Relaxed structures: R-3m CuAlO2(01-12) on Pn-3m Cu2O(110)

3 cells of CuAlO2(01-12) on 2 of Cu2O(110), with [01-1-1] along [1-10]; the film is strained by +2.0% and −0.3% in the plane and −0.5% along its normal. The learned potential PET-MAD placed the film on the substrate, for up to three pairs of terminations. DFT then relaxed up to 6 Å on each side of the interface, with the rest of the substrate held and the rest of the film rigid, and the same atoms of each slab alone.

The interface (24 Al, 88 Cu and 80 O atoms), relaxed in r2SCAN+rVV10:
192
Lattice="0 5.996 0 -8.4796 0 0 0 0 56" pbc="T T F"
Cu -6.662 3.002 7.552
Cu -2.422 3.002 7.552
O -6.235 0.005 8.234
O -1.995 0.005 8.234
O -8.43 3.002 8.205
O -4.191 3.002 8.205
Cu -5.117 1.411 8.363
Cu -0.877 1.411 8.363
Cu -5.115 4.595 8.367
Cu -0.875 4.595 8.367
Cu -7.337 0.005 9.681
Cu -3.097 0.005 9.681
Cu -7.556 2.997 9.868
Cu -3.316 2.997 9.868
O -8.429 0.005 11.181
O -4.189 0.005 11.181
Cu -5.24 1.518 11.224
Cu -1 1.518 11.224
O -6.327 3.004 11.248
O -2.087 3.004 11.248
Cu -5.236 4.486 11.219
Cu -0.996 4.486 11.219
Cu -7.42 0 12.703
Cu -3.18 0 12.703
Cu -7.42 2.998 12.703
Cu -3.18 2.998 12.703
O -6.36 0 14.202
O -2.12 0 14.202
Cu -5.3 1.499 14.202
Cu -1.06 1.499 14.202
O -4.24 2.998 14.202
O 0 2.998 14.202
Cu -5.3 4.497 14.202
Cu -1.06 4.497 14.202
Cu -7.42 0 15.701
Cu -3.18 0 15.701
Cu -7.42 2.998 15.701
Cu -3.18 2.998 15.701
O -4.24 0 17.2
O 0 0 17.2
Cu -5.3 1.499 17.2
Cu -1.06 1.499 17.2
O -6.36 2.998 17.2
O -2.12 2.998 17.2
Cu -5.3 4.497 17.2
Cu -1.06 4.497 17.2
Cu -7.42 0 18.699
Cu -3.18 0 18.699
Cu -7.42 2.998 18.699
Cu -3.18 2.998 18.699
O -6.36 0 20.198
O -2.12 0 20.198
Cu -5.3 1.499 20.198
Cu -1.06 1.499 20.198
O -4.24 2.998 20.198
O 0 2.998 20.198
Cu -5.3 4.497 20.198
Cu -1.06 4.497 20.198
Cu -7.42 0 21.697
Cu -3.18 0 21.697
Cu -7.42 2.998 21.697
Cu -3.18 2.998 21.697
O -4.24 0 23.196
O 0 0 23.196
Cu -5.3 1.499 23.196
Cu -1.06 1.499 23.196
O -6.36 2.998 23.196
O -2.12 2.998 23.196
Cu -5.3 4.497 23.196
Cu -1.06 4.497 23.196
Cu -7.42 0 24.695
Cu -3.18 0 24.695
Cu -7.42 2.998 24.695
Cu -3.18 2.998 24.695
O -6.16 0.013 26.005
O -1.999 0.007 26.076
Cu -5.132 1.549 26.114
Cu -0.947 1.504 26.084
Cu -5.139 4.465 26.141
Cu -0.968 4.48 26.098
O -8.378 2.994 26.254
O -4.03 3.007 26.373
Cu -7.445 5.973 27.317
Cu -3.295 0.088 27.377
Cu -7.684 2.865 27.964
Cu -3.253 2.926 28.112
O -4.77 5.938 28.497
O -0.296 5.855 28.565
Cu -5.692 4.208 28.798
Cu -1.267 4.302 28.829
Cu -1.308 1.296 29.04
Cu -5.752 1.411 29.086
O -6.86 2.817 29.63
O -2.098 2.823 29.671
Cu -3.534 5.277 29.685
Cu -7.349 5.694 29.866
O -0.257 4.451 31.171
O -5.897 4.573 31.271
O -3.098 4.572 31.361
Al -7.307 3.314 31.497
Al -1.694 3.327 31.524
Cu -0.339 0.257 31.715
Cu -5.835 0.375 31.697
Cu -3.079 0.382 31.842
Al -4.518 3.5 31.824
O -0.273 2.11 32.015
O -5.863 2.202 32.094
O -3.144 2.217 32.113
O -7.336 3.71 33.466
O -1.665 3.719 33.482
O -4.513 3.769 33.618
Al -0.262 2.556 33.923
Al -5.943 2.565 33.986
Al -3.07 2.578 33.991
Cu -7.345 5.526 33.956
Cu -1.655 5.531 33.977
Cu -4.512 5.579 34.06
O -7.333 1.352 34.432
O -1.677 1.359 34.438
O -4.505 1.394 34.456
O -5.93 2.97 35.829
O -3.082 2.972 35.831
O -0.263 2.969 35.803
Al -7.331 1.788 36.304
Al -4.505 1.788 36.304
Al -1.678 1.788 36.304
Cu -5.919 4.786 36.305
Cu -3.092 4.786 36.305
Cu -0.266 4.786 36.305
O -5.918 0.615 36.809
O -3.092 0.615 36.809
O -0.265 0.615 36.809
O -7.331 2.266 38.144
O -4.505 2.266 38.144
O -1.678 2.266 38.144
Al -5.918 1.092 38.649
Al -3.091 1.092 38.649
Al -0.265 1.092 38.649
Cu -7.332 4.09 38.65
Cu -4.505 4.09 38.65
Cu -1.679 4.09 38.65
O -7.331 5.914 39.154
O -4.505 5.914 39.154
O -1.678 5.914 39.154
O -5.918 1.569 40.489
O -3.092 1.569 40.489
O -0.265 1.569 40.489
Al -7.331 0.396 40.994
Al -4.505 0.396 40.994
Al -1.678 0.396 40.994
Cu -5.919 3.393 40.995
Cu -3.092 3.393 40.995
Cu -0.266 3.393 40.995
O -5.918 5.218 41.499
O -3.092 5.218 41.499
O -0.265 5.218 41.499
O -7.331 0.873 42.833
O -4.505 0.873 42.833
O -1.678 0.873 42.833
Cu -7.332 2.697 43.339
Cu -4.505 2.697 43.339
Cu -1.679 2.697 43.339
Al -5.918 5.695 43.338
Al -3.091 5.695 43.338
Al -0.265 5.695 43.338
O -7.332 4.516 43.824
O -4.505 4.516 43.824
O -1.679 4.516 43.824
O -5.918 0.111 45.209
O -3.092 0.111 45.209
O -0.265 0.111 45.209
Cu -5.917 1.918 45.654
Cu -3.091 1.918 45.654
Cu -0.264 1.918 45.654
Al -7.332 4.933 45.682
Al -4.506 4.933 45.682
Al -1.679 4.933 45.682
O -5.919 3.737 46.09
O -3.092 3.737 46.09
O -0.266 3.737 46.09
O -7.332 5.262 47.626
O -4.505 5.262 47.626
O -1.679 5.262 47.626
Al -5.919 3.943 47.927
Al -3.092 3.943 47.927
Al -0.266 3.943 47.927
Cu -7.331 1.125 48.007
Cu -4.505 1.125 48.007
Cu -1.678 1.125 48.007
O -7.332 2.938 48.454
O -4.506 2.938 48.454
O -1.679 2.938 48.454

The strained slab of R-3m CuAlO2(01-12) alone (24 Al, 24 Cu and 48 O atoms), relaxed in r2SCAN+rVV10:
96
Lattice="0 5.996 0 -8.4796 0 0 0 0 30.72" pbc="T T F"
O -5.917 4.519 6.733
O -3.091 4.519 6.733
O -0.264 4.519 6.733
Cu -5.917 0.333 7.195
Cu -3.09 0.333 7.195
Cu -0.264 0.333 7.195
Al -7.33 3.52 7.264
Al -4.504 3.52 7.264
Al -1.677 3.52 7.264
O -5.917 2.197 7.562
O -3.091 2.197 7.562
O -0.264 2.197 7.562
O -7.33 3.728 9.092
O -4.503 3.728 9.092
O -1.677 3.728 9.092
Al -5.916 2.532 9.5
Al -3.09 2.532 9.5
Al -0.263 2.532 9.5
Cu -7.329 5.546 9.538
Cu -4.503 5.546 9.538
Cu -1.676 5.546 9.538
O -7.33 1.361 9.973
O -4.503 1.361 9.973
O -1.677 1.361 9.973
O -5.915 2.954 11.356
O -3.089 2.954 11.356
O -0.262 2.954 11.356
Al -7.329 1.776 11.844
Al -4.502 1.776 11.844
Al -1.675 1.776 11.844
Cu -5.916 4.774 11.845
Cu -3.089 4.774 11.845
Cu -0.263 4.774 11.845
O -5.915 0.602 12.349
O -3.089 0.602 12.349
O -0.262 0.602 12.349
O -7.329 2.253 13.684
O -4.502 2.253 13.684
O -1.676 2.253 13.684
Al -5.915 1.08 14.189
Al -3.089 1.08 14.189
Al -0.262 1.08 14.189
Cu -7.329 4.078 14.189
Cu -4.503 4.078 14.189
Cu -1.676 4.078 14.189
O -7.329 5.902 14.694
O -4.502 5.902 14.694
O -1.675 5.902 14.694
O -5.915 1.557 16.028
O -3.089 1.557 16.028
O -0.262 1.557 16.028
Al -7.329 0.383 16.533
Al -4.502 0.383 16.533
Al -1.675 0.383 16.533
Cu -5.916 3.381 16.534
Cu -3.089 3.381 16.534
Cu -0.263 3.381 16.534
O -5.915 5.205 17.038
O -3.089 5.205 17.038
O -0.262 5.205 17.038
O -7.329 0.86 18.373
O -4.502 0.86 18.373
O -1.676 0.86 18.373
Cu -7.329 2.685 18.879
Cu -4.503 2.685 18.879
Cu -1.676 2.685 18.879
Al -5.915 5.683 18.878
Al -3.089 5.683 18.878
Al -0.262 5.683 18.878
O -7.329 4.504 19.364
O -4.502 4.504 19.364
O -1.676 4.504 19.364
O -5.916 0.098 20.749
O -3.089 0.098 20.749
O -0.263 0.098 20.749
Cu -5.915 1.906 21.194
Cu -3.088 1.906 21.194
Cu -0.262 1.906 21.194
Al -7.33 4.921 21.222
Al -4.503 4.921 21.222
Al -1.677 4.921 21.222
O -5.916 3.725 21.63
O -3.09 3.725 21.63
O -0.263 3.725 21.63
O -7.329 5.249 23.166
O -4.503 5.249 23.166
O -1.676 5.249 23.166
Cu -7.329 1.113 23.547
Cu -4.502 1.113 23.547
Cu -1.675 1.113 23.547
Al -5.916 3.931 23.467
Al -3.089 3.931 23.467
Al -0.263 3.931 23.467
O -7.33 2.926 23.994
O -4.503 2.926 23.994
O -1.677 2.926 23.994
